Relaxed structures from a DFT study of these cases:
- bulk polar (Pca21) ZrO2; stress-free
- bulk hcp Ti; stress-free
- a shorted capacitor of polar (Pca21) ZrO2 (001) between Ti(0001) electrodes; 8 cation planes thick, hcp Ti strained to fit the film, abrupt single-domain model

They can include metastable forms, forms that only their symmetry keeps from distorting, and reference structures, such as a clean host or a free molecule. Many lattices were held, and may come from another functional. Learned potentials proposed many of the starting structures, and made any amorphous part.

A periodic stack of film and electrode (96 O, 60 Ti and 48 Zr atoms), relaxed in r2SCAN+rVV10 with its third lattice vector free:
204
Lattice="5.2694 0 0 0 15.1772 0 -0.7005 0.4098 34.0016" pbc="T T T"
O 3.426 0.865 0.667
O 0.79 1.517 0.672
O 3.422 10.892 0.674
O 0.788 11.552 0.669
O 3.424 5.932 0.773
O 0.79 6.474 0.766
O 4.044 13.578 1.04
O 1.409 14.012 1.041
O 4.077 3.517 1.097
O 1.446 8.893 1.092
O 1.449 3.87 1.203
O 4.088 8.538 1.202
Zr 0.165 2.502 2.447
Zr 2.801 9.904 2.448
Zr 0.149 12.596 2.387
Zr 2.785 14.99 2.385
Zr 2.794 4.865 2.485
Zr 0.161 7.538 2.482
O 4.549 0.809 3.165
O 1.911 1.468 3.192
O 4.568 5.865 3.238
O 1.933 6.542 3.236
O 4.546 10.938 3.194
O 1.915 11.596 3.162
O 3.829 13.618 3.646
O 1.196 13.966 3.645
O 3.847 3.479 3.696
O 1.209 3.85 3.731
O 3.845 8.554 3.732
O 1.213 8.926 3.697
Zr 2.481 12.606 4.948
Zr 5.116 14.97 4.948
Zr 2.475 2.483 4.992
Zr 5.117 4.855 5.015
Zr 2.482 7.552 5.016
Zr 5.109 9.919 4.993
O 3.357 0.797 5.716
O 0.711 1.475 5.715
O 3.342 5.857 5.738
O 0.71 6.551 5.738
O 3.345 10.925 5.718
O 0.718 11.609 5.702
O 4.07 13.601 6.223
O 1.434 13.975 6.22
O 4.054 3.478 6.251
O 1.426 3.851 6.262
O 4.058 8.551 6.267
O 1.421 8.928 6.263
Zr 0.158 2.487 7.527
Zr 2.794 4.854 7.545
Zr 0.165 7.557 7.543
Zr 2.809 9.914 7.54
Zr 0.169 12.601 7.509
Zr 2.805 14.957 7.507
O 4.581 10.909 8.248
O 4.551 0.8 8.278
O 1.922 1.463 8.256
O 4.575 5.851 8.251
O 1.924 6.55 8.269
O 1.936 11.611 8.252
O 3.851 3.476 8.787
O 1.212 3.848 8.785
O 3.859 8.539 8.807
O 1.228 8.923 8.816
O 3.856 13.595 8.79
O 1.22 13.971 8.788
Zr 2.484 2.473 10.048
Zr -0.151 4.873 10.075
Zr 2.458 7.556 10.094
Zr -0.162 9.892 10.089
Zr 2.476 12.609 10.065
Zr -0.151 14.957 10.064
O 3.318 5.834 10.745
O 0.73 1.445 10.821
O 3.352 10.919 10.772
O 0.721 11.597 10.816
O 3.376 0.807 10.855
O 0.73 6.52 10.865
O 4.053 3.473 11.323
O 1.417 3.82 11.285
O 4.03 8.538 11.345
O 1.392 8.911 11.376
O 4.073 13.602 11.357
O 1.44 13.976 11.355
Zr 0.162 2.491 12.592
Zr 2.773 4.833 12.562
Zr 2.799 9.93 12.598
Zr 0.199 12.608 12.628
Zr 2.835 14.953 12.627
Zr 0.138 7.592 12.725
O 4.488 5.839 13.206
O 1.922 1.453 13.39
O 4.571 10.938 13.371
O 1.969 11.671 13.353
O 4.532 0.86 13.497
O 1.816 6.421 13.523
O 1.249 3.841 13.778
O 3.78 8.548 13.847
O 3.903 3.525 13.866
O 1.288 9.063 13.9
O 3.943 13.602 13.927
O 1.284 14.029 13.931
Zr -0.09 5.065 15.011
Zr 2.553 2.511 15.085
Zr -0.251 9.779 15.142
Zr 2.153 7.57 15.216
Zr 2.463 12.648 15.174
Zr -0.168 14.942 15.235
O 3.591 6.179 16.026
O 1.129 11.269 16.033
O 3.774 11.255 16.097
O 1.186 1.138 16.155
O 3.844 1.216 16.19
O 1.267 3.654 16.182
O 3.584 8.766 16.343
O 3.95 3.764 16.396
O 1.052 6.14 16.522
O 1.188 13.782 16.463
O 3.817 13.784 16.482
O 1.017 8.795 16.619
Zr 4.809 7.398 17.339
Zr -0.023 2.452 17.469
Zr 2.504 4.797 17.477
Zr 2.468 10.209 17.5
Zr -0.086 12.404 17.522
Zr 2.522 15.203 17.456
O 0.763 4.353 18.713
O 0.77 10.551 18.709
O 3.42 11.872 18.694
O 3.591 6.139 18.768
O 3.489 8.885 18.881
O 0.73 7.466 19.036
Ti 4.383 4.451 19.935
Ti 4.08 1.238 19.999
Ti 1.754 2.936 19.965
Ti 1.674 5.979 20.041
Ti 4.345 10.49 19.968
Ti 1.672 12.004 19.976
Ti 1.673 8.947 20.074
Ti 4.172 13.491 20.064
Ti 1.459 15.103 20.151
Ti 4.281 7.469 20.288
Ti -0.168 2.772 22.162
Ti 2.619 4.443 22.2
Ti 2.632 10.53 22.232
Ti 2.481 13.541 22.212
Ti 2.522 1.389 22.311
Ti -0.019 5.703 22.317
Ti 2.277 7.434 22.344
Ti -0.056 9.185 22.263
Ti -0.109 12.061 22.291
Ti -0.233 15.041 22.254
Ti 4.379 7.549 24.372
Ti 1.601 2.943 24.458
Ti 4.181 4.252 24.513
Ti 1.559 9.072 24.53
Ti 1.682 12.043 24.486
Ti 1.563 14.952 24.529
Ti 4.342 1.333 24.552
Ti 1.765 5.764 24.586
Ti 4.274 10.459 24.569
Ti 4.19 13.559 24.551
Ti -0.246 5.937 26.576
Ti 2.561 7.519 26.588
Ti 2.49 1.35 26.668
Ti -0.023 2.887 26.735
Ti 2.494 10.53 26.727
Ti -0.094 12 26.704
Ti -0.136 8.927 26.834
Ti 2.527 13.49 26.807
Ti -0.095 15.005 26.82
Ti 2.541 4.246 26.864
Ti 1.592 6.028 28.811
Ti 4.226 7.247 28.897
Ti 4.152 1.435 29.011
Ti 4.491 4.34 28.983
Ti 1.807 8.951 28.975
Ti 4.172 10.587 29.045
Ti 1.522 11.878 29.04
Ti 4.367 13.424 29.046
Ti 1.747 15.039 29.042
Ti 1.539 2.67 29.08
Ti 2.543 4.408 31.042
Ti -0.012 5.894 31.116
Ti 2.609 7.369 31.107
Ti -0.105 8.869 31.058
Ti 2.561 13.422 31.138
Ti -0.073 15.039 31.12
Ti 2.574 1.331 31.313
Ti -0.221 2.839 31.349
Ti 2.414 10.424 31.339
Ti -0.081 11.933 31.31
O 3.505 5.866 32.245
O 0.871 7.41 32.244
O 3.285 3.014 32.404
O 0.641 10.267 32.399
O 3.266 8.88 32.548
O 0.64 4.387 32.551
Zr 1.751 2.917 33.895
Zr 4.385 10.321 33.894
Zr 1.804 12.948 33.948
Zr 4.44 15.461 33.943
Zr 4.47 5.293 33.981
Zr 1.844 7.933 33.987
